Relaxed structures: amorphous As31Ge22Te47

A learned potential made each cell by melting and quenching, and DFT then relaxed it at 0 K.

A cell of the glass, with its volume free (As30Ge22Te46), relaxed in r2SCAN+rVV10:
98
Lattice="14.5714 0 0 0 14.5714 0 0 0 14.5714" pbc="T T T"
Te 9.489 0.896 0.096
As 6.357 12.569 0.312
Te 0.558 11.15 0.358
As 11.956 13.443 1.206
As 3.121 4.552 1.313
As 12.64 11.033 1.252
Te 4.967 9.94 1.38
Te 5.67 2.088 1.547
As 2.112 6.767 1.504
Te 13.785 4.583 1.988
Te 9.34 4.682 1.952
As 9.272 10.847 2.115
Te 3.321 14.221 2.147
As 1.336 3.03 2.243
As 6.153 6.36 2.2
As 8.034 12.991 2.175
Ge 1.183 12.693 2.403
Ge 4.143 7.719 2.508
As 13.705 8.377 2.743
As 8.882 2.241 2.765
Ge 7.191 9.718 2.819
Te 13.703 14.253 2.957
Ge 0.529 6.398 3.387
Te 4.837 4.422 3.465
Te 11.532 7.436 3.893
As 7.509 7.506 3.903
Te 11.05 1.741 4.268
Te 1.979 11.151 4.328
Te 6.941 11.852 4.34
Ge 2.993 2.191 4.645
Ge 14.334 9.828 4.628
Te 4.739 0.071 4.802
Te 7.499 2.777 4.979
Te 3.707 7.84 5.085
Te 12.301 11.323 5.293
Ge 1.431 5.819 5.81
Te 0.929 0.863 5.881
As 6.181 8.219 5.888
Ge 11.449 8.978 6.018
As 9.48 1.649 6.36
Te 10.182 5.21 6.424
Te 13.997 4.15 6.549
As 9.131 13.706 6.59
Ge 2.912 13.47 6.664
Te 3.455 3.816 6.788
Te 0.521 8.336 6.763
Te 9.07 9.327 6.997
Te 6.485 5.985 7.305
Te 12.452 0.597 7.357
Te 5.423 11.697 7.407
As 5.599 1.469 7.464
Ge 12.395 5.808 7.646
Ge 6.931 13.912 7.741
Ge 8.894 6.821 7.968
As 12.774 8.251 7.973
Te 0.743 11.673 8.068
Ge 1.618 2.345 8.158
As 10.244 14.391 8.71
Te 3.641 0.424 8.883
Ge 13.583 13.475 8.942
Te 3.531 7.701 9.155
Te 6.784 2.924 9.429
Te 11.396 12.224 9.735
Ge 5.998 11.43 9.932
Ge 11.936 5.269 9.99
As 4.513 3.916 10.217
Te 7.393 13.625 10.326
Te 7.52 9.369 10.378
Ge 5.463 6.358 10.508
Te 9.788 6.687 10.469
Te 11.34 2.819 10.612
Te 0.499 10.476 10.568
Te 0.4 0.081 10.826
As 0.822 4.01 10.978
Ge 2.878 9.415 10.962
Te 13.911 6.137 11.5
Ge 13.708 2.286 11.599
As 4.39 11.193 11.772
As 4.276 0.493 12.404
Te 10.729 14.143 12.397
Ge 4.33 3.035 12.51
As 6.245 9.717 12.707
As 7.683 1.855 12.958
Te 4.59 6.864 13.053
As 7.773 11.738 13.059
As 2.141 4.049 13.19
Te 2.186 8.242 13.184
Te 11.757 10.28 13.453
As 13.068 14.02 13.626
Te 11.086 6.819 13.837
Te 10.262 4.165 13.905
Te 2.198 14.418 13.899
As 13.254 1.919 14.013
As 6.051 0.346 14.081
As 6.288 3.653 14.074
Te 8.453 7.773 14.208
Ge 9.282 10.266 14.313
Ge 1.079 2.201 14.456

A cell of the glass, with its volume free (As32Ge22Te48), relaxed in r2SCAN+rVV10:
102
Lattice="14.6848 0 0 0 14.6848 0 0 0 14.6848" pbc="T T T"
As 12.18 3.824 0.189
Ge 10.899 5.945 0.309
As 6.693 11.051 0.352
Ge 1.163 4.43 0.599
Ge 7.012 13.526 0.624
Ge 10.11 12.159 0.728
Te 1.684 1.869 0.774
Ge 7.081 3.856 0.784
Te 12.729 12.291 0.893
Ge 3.123 6.01 1.132
Te 4.313 10.718 1.319
Te 5.107 0.365 1.482
Te 9.38 9.812 1.628
Ge 9.948 0.996 1.653
As 13.719 4.943 1.794
Te 12.508 0.746 2.046
Ge 5.288 5.141 2.011
Te 0.708 8.746 2.039
As 11.847 9.096 2.164
As 8.842 13.592 2.314
Te 8.939 3.366 2.666
Te 10.838 6.746 2.795
Te 6.563 7.167 3.123
Ge 13.275 2.939 3.248
As 2.489 7.271 3.243
Ge 4.49 8.746 3.235
Te 4.266 3.238 3.468
Te 0.677 12.587 3.5
Te 4.758 12.477 3.801
Te 0.854 1.963 4.139
Ge 0.004 10.153 4.179
As 7.459 1.964 4.507
As 12.239 9.737 4.579
Te 11.419 12.203 4.634
Te 7.475 10.108 4.988
Te 11.573 3.459 5.121
As 4.871 10.21 5.238
Te 9.766 1.077 5.527
Te 3.778 14.549 5.689
Ge 1.305 13.584 5.834
Ge 4.408 4.365 5.908
Te 13.589 6.065 6.04
As 1.523 9.462 6.005
As 14.282 0.738 6.074
Te 9.471 6.676 6.139
As 1.16 4.731 6.234
Te 7.816 13.605 6.159
Te 6.987 3.693 6.365
As 9.797 12.022 6.787
Ge 7.624 8.339 6.92
Te 5.172 7.342 7.058
Ge 14.46 8.198 7.273
Ge 0.616 2.596 7.411
Te 3.299 2.233 7.51
Te 1.196 11.585 7.541
As 12.471 9.653 7.645
Te 11.501 13.711 7.942
Ge 10.829 7.831 8.073
As 11.667 2.512 8.471
Te 2.338 5.555 8.492
Te 5.086 11.327 8.665
As 4.006 8.915 8.904
Te 7.957 0.895 8.984
As 10.101 4.414 9.017
Te 8.784 9.127 9.14
Te 1.729 14.313 9.635
Te 13.984 2.937 9.685
As 11.725 6.178 9.71
Te 0.499 7.4 9.666
As 10.476 0.633 9.806
Te 5.939 4.104 9.954
Te 13.028 9.538 10.225
As 14.117 13.15 10.193
As 5.556 7.852 10.532
Ge 3.469 12.421 10.518
Ge 7.032 11.634 10.728
As 7.611 2.447 11.089
As 9.788 3.738 11.348
Ge 11.465 12.164 11.37
Te 3.161 1.996 11.535
As 10.502 7.455 11.499
Te 2.264 10.356 11.549
Te 5.436 13.702 11.568
As 8.604 5.867 11.689
As 3.752 6.602 11.711
Te 12.776 14.556 11.976
Ge 0.398 12.071 12.193
As 5.506 5.016 12.381
Te 6.085 9.68 12.366
As 12.802 4.741 12.64
Te 0.726 4.88 12.755
Te 9.261 12.157 12.91
As 1.049 1.237 13.002
As 7.608 0.193 13.243
As 12.234 7.071 13.255
Te 13.016 10.719 13.268
As 4.094 3.376 13.528
Te 9.882 1.389 13.788
Te 1.797 13.508 13.826
Te 3.477 7.941 14.039
Ge 6.01 1.941 14.225
Te 8.325 6.036 14.303

A cell of the glass, with its volume free (As30Ge22Te46), relaxed in r2SCAN+rVV10:
98
Lattice="14.4998 0 0 0 14.4998 0 0 0 14.4998" pbc="T T T"
As 8.225 9.296 0.314
Te 10.388 1.284 0.438
Ge 10.397 8.221 0.931
Te 4.789 3.326 1.134
Te 1.119 11.446 1.306
Ge 8.017 11.551 1.346
Te 7.447 5.585 1.461
As 11.971 12.287 1.688
Ge 13.991 9.447 1.827
As 13.217 3.726 1.946
As 1.088 7.567 1.953
Ge 7.193 8.099 2.162
Ge 9.632 0.259 2.736
Te 0.827 2.294 2.691
As 4.801 8.333 2.669
Te 5.847 12.05 2.757
As 9.837 12.326 2.825
Ge 13.371 14.014 3.035
Te 2.836 4.718 3.072
Te 13.658 6.082 3.053
Te 7.329 1.39 3.228
As 10.933 7.705 3.33
Te 3.664 0.498 3.938
Te 9.463 4.812 3.963
Te 12.546 9.701 4.006
As 4.979 6.276 4.056
Te 8.64 8.855 4.331
As 5.461 10.017 4.405
Te 11.491 0.799 4.467
As 4.325 2.964 4.487
As 3.218 10.999 4.765
Te -0.001 12.43 5.025
Ge 6.004 14.235 5.295
Ge 8.52 2.654 5.393
Ge 7.703 6.475 5.403
Te 0.285 2.268 5.535
Te 11.753 4.254 5.531
Te 1.851 8.856 5.476
Ge 3.777 7.173 6.002
Ge 2.688 3.148 6.313
As 6.415 3.794 6.424
Te 9.138 13.484 6.607
Ge 2.16 14.047 6.565
Te 4.193 12.188 6.904
Te 13.421 7.232 7.109
As 6.072 1.544 7.379
Te 5.681 8.379 7.37
As 13.272 12.439 7.358
As 9.157 6.46 7.524
Te 2.704 5.426 7.626
Ge 11.512 5.564 7.76
Te 9.775 1.162 8.209
Te 3.535 1.514 8.232
Ge 12.207 0.065 8.306
As 8.955 8.781 8.332
As 11.208 9.814 8.434
Ge 7.325 4.988 8.462
As 7.955 12.096 8.538
Te 14.057 1.975 8.625
Te 0.782 13.06 8.84
As 5.446 6.446 9.239
Ge 12.531 3.963 9.488
Ge 14.102 7.764 9.556
Ge 10.069 11.626 9.719
Te 1.981 8.791 9.916
Te 6.904 13.949 10.047
Te 8.152 3.584 10.503
Te 14.414 5.381 10.625
As 12.295 9.109 10.615
Te 4.619 12.496 10.636
Te 11.901 13.246 10.606
Ge 8.884 8.325 10.741
As 4.706 4.069 10.973
Te 11.023 6.874 11.191
Te 6.504 7.526 11.397
Te 11.393 2.702 11.514
Te 1.291 10.955 11.548
As 1.28 1.609 11.597
Te 9.067 10.638 11.923
As 4.44 1.761 12.031
As 2.735 4.854 12.278
As 6.647 4.619 12.445
Ge 13.683 2.24 12.782
As 1.069 13.942 12.832
Ge 4.921 12.39 13.248
As 2.68 2.698 13.505
Te 6.503 2.16 13.678
Ge 2.057 9.912 13.862
Te 4.664 9.908 13.941
As 1.234 7.561 13.967
Te 7.302 13.279 13.999
Te 13.971 4.525 14.071
As 11.694 13.646 14.129
Te 3.617 6.407 14.182
Te 12.467 9.146 14.185
As 13.869 0.394 14.421
Te 9.777 5.899 14.367
Te 3.202 14.024 14.47

A cell of the glass, with its volume free (As32Ge22Te48), relaxed in r2SCAN+rVV10:
102
Lattice="14.7304 0 0 0 14.7304 0 0 0 14.7304" pbc="T T T"
As 1.977 13.393 0.171
Te 14.602 8.2 0.311
As 5.004 4.041 0.405
Te 13.789 13.392 0.389
Te 11.261 1.584 0.878
Te 8.179 7.838 1.001
As 9.844 14.084 0.966
As 1.188 5.121 1.416
Te 8.304 4.957 1.477
Te 4.095 8.272 1.544
Te 8.377 11.21 1.497
As 5.725 11.154 1.571
Ge 3.538 5.675 1.692
As 11.645 12.497 1.749
Te 1.799 2.68 2.227
As 2.674 12.435 2.344
As 5.005 13.424 2.275
Ge 13.843 0.523 2.439
Te 11.532 7.886 2.371
Ge 14.005 8.479 2.883
Te 7.381 2.098 3.051
As 10.281 1.424 3.311
Te 14.277 10.92 3.747
Te 1.374 14.094 3.931
Te 7.506 8.198 3.981
Te 12.043 13.834 3.968
Ge 5.867 10.462 4.099
Te 11.87 3.302 4.16
Te 4.14 5.493 4.241
As 0.045 6.755 4.484
Te 4.374 1.297 4.624
Ge 2.666 3.357 4.603
Te 7.439 12.54 4.724
As 10.875 7.013 4.801
As 9.721 9.231 5.027
As 6.513 3.302 5.218
As 2.001 8.004 5.402
Te 3.076 11.952 5.745
Ge 0.968 10.248 5.806
Te 9.396 0.651 6.243
Te 0.618 3.78 6.153
Ge 10.415 3.105 6.317
Te 8.524 4.892 6.289
Te 13.012 7.581 6.259
As 5.142 0.009 6.863
Te 4.779 9.927 6.858
Ge 7.071 1.615 7
Ge 8.34 11.664 7.005
As 10.732 12.249 7.134
As 8.747 9.228 7.331
Te 14.638 14.662 7.283
Te 1.82 7.064 7.851
Ge 1.356 2.051 7.964
As 0.066 10.89 7.985
Te 4.487 4.037 8.096
Ge 3.774 1.523 8.245
Te 12.073 3.448 8.305
As 10.949 10.019 8.264
Ge 2.003 12.572 8.377
Ge 12.627 0.922 8.649
As 10.737 13.938 8.925
Te 6.904 12.619 9.009
Ge 1.507 9.293 9.129
Te 10.195 6.406 9.432
Te 7.614 2.164 9.536
Te 3.803 10.555 9.495
Ge 7.746 5.257 9.669
Te 5.918 7.294 9.661
Ge 8.42 14.487 10.047
As 3.075 4.575 10.276
Te 14.259 5.008 10.348
As 1.222 2.89 10.358
As 10.212 10.756 10.505
Te 12.17 12.561 10.64
Te 3.587 0.707 10.697
Te 13.504 0.829 11.099
Te 7.187 9.163 11.244
As 0.578 8.878 11.382
As 11.917 9.379 11.646
As 4.559 3.153 11.711
Ge 10.608 7.337 11.809
Te 11.111 2.027 11.901
Te 0.717 11.502 11.961
Ge 12.837 4.004 12.325
Ge 7.789 5.331 12.271
Te 2.842 8.04 12.337
Ge 8.099 14.488 12.558
As 8.461 7.605 12.943
Te 6.043 12.822 12.911
Te 5.321 5.679 13.097
As 10.137 13.409 13.383
Ge 1.481 4.674 13.647
As 2.757 11.405 13.603
Te 11.74 5.91 13.718
As 9.014 11.197 13.657
As 3.26 2.837 13.812
Te 7.288 1.885 13.882
As 9.127 3.963 13.897
Te 14.367 2.747 13.966
Te 11.422 10.091 14.134
Ge 2.257 9.159 14.649
Te 4.597 14.595 14.552

A cell of the glass, with its volume free (As30Ge22Te46), relaxed in r2SCAN+rVV10:
98
Lattice="14.4713 0 0 0 14.4713 0 0 0 14.4713" pbc="T T T"
As 12.943 0.879 0.004
Te 1.01 0.206 0.083
Ge 13.131 3.377 0.055
As 9.705 4.042 0.419
Te 1.311 10.787 0.81
Te 8.474 10.812 1.192
Te 5.77 14.248 1.186
Ge 0.572 8.29 1.396
Te 3.949 10.75 1.748
Te 6.783 6.589 1.815
Te 2.816 6.992 1.837
Te 12.568 11.631 1.765
Te 4.172 3.25 2.055
As 11.506 6.406 2.232
As 1.8 4.6 2.367
Te 12.799 4.109 2.573
As 10.296 14.202 2.798
Ge 10.193 11.769 2.901
Ge 8.707 8.269 2.963
Te 14.188 1.175 3.315
Te 13.235 8.093 3.271
Te 4.327 13.685 3.551
Te 9.07 2.872 3.678
As 1.101 12.584 3.682
Ge 6.862 4.858 4.028
As 8.355 0.335 4.14
Ge 3.804 1.706 4.11
Te 6.642 9.711 4.101
As 13.321 11.859 4.365
Ge 12.244 14.107 4.377
Te 2.139 10.303 4.526
Ge 1.529 2.14 4.973
Te 1.702 4.732 5.051
Te 9.109 6.147 5.116
Te 10.439 10.751 5.37
Te 5.105 6.842 5.558
Te 5.337 2.458 6.14
Te 2.06 12.848 6.139
Ge 7.99 10.351 6.216
As 11.694 2.793 6.257
As 9.215 3.008 6.32
As 9.061 0.47 6.525
Te 12.847 6 6.453
As 11.541 0.35 6.597
Ge 7.341 6.795 6.958
Te 1.769 7.637 7.149
As 13.756 8.394 7.073
Ge 4.272 4.818 7.216
Te 6.505 12.311 7.18
Te 1.207 1.046 7.255
Te 13.983 11.943 8.134
Ge 3.992 0.916 8.18
As 8.027 8.863 8.225
As 10.476 8.272 8.276
As 2.381 9.906 8.322
Te 6.701 4.859 8.561
As 12.18 2.708 8.685
Ge 12.296 5.135 8.825
As 4.651 9.064 8.766
Te 10.25 12.931 9.301
Te 9.959 6.049 9.538
As 13.74 8.236 9.604
Ge 7.544 12.727 9.552
Te 3.512 3.148 9.7
Te 9.81 2.489 9.835
Te 6.57 0.671 10.03
As 4.157 6.988 10.005
Ge 12.408 11.369 10.028
Te 14.203 5.811 10.438
Te 3.286 12.688 10.399
As 11.548 9.078 10.487
As 1.173 9.617 10.504
Te 0.258 1.65 10.702
Ge 4.811 10.57 10.689
As 6.411 7.239 11.089
Ge 10.565 0.356 11.19
Te 7.279 11.025 11.457
As 2.465 7.801 11.639
Ge 12.907 0.342 12.039
Ge 4.058 2.426 12.122
As 6.857 5.001 12.116
Te 13.359 12.226 12.346
As 5.669 0.595 12.534
As 3.655 9.696 12.663
Ge 1.725 2.008 12.839
As 3.759 13.47 12.918
As 11.432 4.473 13.144
Te 4.562 4.706 13.3
Te 9.531 7.827 13.323
Te 5.768 8.408 13.401
Te 9.402 14.316 13.514
Te 13.75 8.116 13.593
Te 0.976 4.343 13.738
Te 10.523 11.403 13.731
Te 7.951 2.304 13.927
Ge 8.156 5.796 14.117
Ge 11.699 6.679 14.239
As 5.352 12.038 14.249

A cell of the glass, with its volume free (As32Ge22Te48), relaxed in r2SCAN+rVV10:
102
Lattice="14.7656 0 0 0 14.7656 0 0 0 14.7656" pbc="T T T"
As 6.917 0.999 0.085
As 10.864 1.618 0.097
Te 6.257 11.944 0.093
Te 12.65 9.284 0.2
Ge 0.547 4.68 0.327
Te 6.71 5.032 0.394
Te 8.542 8.562 1.048
Te 1.939 11.233 0.98
Te 9.757 12.392 1.117
As 9.015 0.691 1.383
Te 2.727 4.909 1.639
As 6.32 2.795 1.735
Ge 10.631 9.929 1.706
Te 13.79 13.797 1.915
Te 2.645 0.729 2.123
Te 13.631 5.795 2.148
Ge 4.273 13.279 2.139
Ge 9.839 4.355 2.204
Te 5.044 8.382 2.284
Ge 6.965 10.37 2.27
As 12.185 3.599 2.621
As 14.552 10.74 2.636
Ge 3.042 9.88 2.946
As 8.448 2.473 3.033
Ge 11.509 12.996 2.987
Te 6.072 14.75 3.719
Ge 1.102 5.126 3.849
Te 9.15 6.278 3.866
Te 0.958 8.749 3.995
Te 11.631 10.543 4.093
As 7.786 12.828 4.08
Te 10.94 0.546 4.177
Te 0.128 12.872 4.271
Te 0.504 2.511 4.391
Te 3.627 11.953 4.569
As 11.508 3.827 5.009
As 11.489 6.288 5.096
Te 6.491 4.308 5.28
Te 6.698 8.919 5.299
Ge 6.132 11.473 5.328
As 4.146 3.049 5.593
Ge 9.184 14.143 5.814
Ge 13.661 3.548 6.156
Ge 13.212 14.549 6.465
Te 8.875 9.85 6.721
Te 14.302 5.964 6.956
Te 11.13 12.906 7.078
Te 2.134 0.426 7.223
As 4.684 1.185 7.207
Ge 7.785 3.532 7.401
Te 2.907 4.539 7.408
Te 10.267 6.515 7.53
Te 8.02 0.93 7.704
As 10.185 3.924 7.73
Te 6.067 12.459 7.751
Te 13.269 1.977 8.217
Te 3.656 10.475 8.338
Te 14.451 12.813 8.367
Ge 4.322 2.971 8.919
Ge 12.664 6.542 9.009
As 7.562 10.522 8.953
Te 11.693 9.797 9.068
Te 1.643 8.625 9.331
As 2.185 13.755 9.427
Te 6.564 4.094 9.639
As 5.56 9.123 9.552
As 10.475 1.277 9.82
As 10.559 11.986 10.014
As 10.128 3.748 10.242
As 3.1 6.712 10.262
As 12.553 4.367 10.385
Te 8.931 7.923 10.421
Ge 12.827 12.933 10.429
Te 4.881 14.42 10.614
Te 1.112 5.007 10.689
As 1.246 0.806 10.892
Ge 3.452 1.872 10.978
As 12.956 8.924 11.169
As 5.841 10.88 11.263
Te 12.597 0.592 11.526
Te 8.641 0.265 11.68
Te 14.104 11.279 12.025
Te 6.94 6.954 12.132
As 3.506 11.106 12.068
Te 10.003 11.153 12.501
Ge 10.819 8.507 12.649
Te 12.342 5.712 12.727
Te 3.572 7.313 12.849
As 7.604 2.369 12.917
As 3.939 13.416 12.875
As 1.549 14.164 12.896
Ge 0.175 5.908 12.969
As 6.829 9.552 13.147
Te 3.831 2.896 13.342
As 9.845 3.242 13.353
Ge 10.8 14.383 13.373
Te 1.065 8.26 13.589
Ge 12.16 11.947 14.015
As 4.563 10.014 14.126
Ge 2.075 1.248 14.421
Te 14.447 2.287 14.602
As 9.289 5.238 14.74
